Relaxed crystal structures

GdSeI (Pmmn), relaxed in r2SCAN:
{"group": "Pmmn", "origin": 2, "cell": {"a": 4.309, "b": 5.677, "c": 9.46}, "sites": [["Gd", "2a", 0.25, 0.25, 0.1245], ["Se", "2b", 0.25, 0.75, 0.0799], ["I", "2b", 0.25, 0.75, 0.6435]]}

Na3GdI6 (C2), relaxed in r2SCAN:
{"group": "C2", "cell": {"a": 7.897, "b": 13.543, "c": 7.878, "beta": 109.84}, "sites": [["Na", "2a", 0, 0, 0], ["Na", "2a", 0, 0.3342, 0], ["Na", "2b", 0, 0.8367, 0.5], ["Gd", "2a", 0, 0.6657, 0], ["I", "4c", 0.2378, 0.6685, 0.762], ["I", "4c", 0.2377, 0.8259, 0.2433], ["I", "4c", 0.2427, 0.5058, 0.2397]]}

NaGd2CuS4 (Cmcm), relaxed in r2SCAN:
{"group": "Cmcm", "cell": {"a": 3.936, "b": 13.148, "c": 13.721}, "sites": [["Na", "4c", 0, 0.1105, 0.25], ["Gd", "8f", 0, 0.3653, 0.0649], ["Cu", "4c", 0, 0.8411, 0.25], ["S", "4a", 0, 0, 0], ["S", "4c", 0, 0.4412, 0.25], ["S", "8f", 0, 0.2686, 0.6171]]}
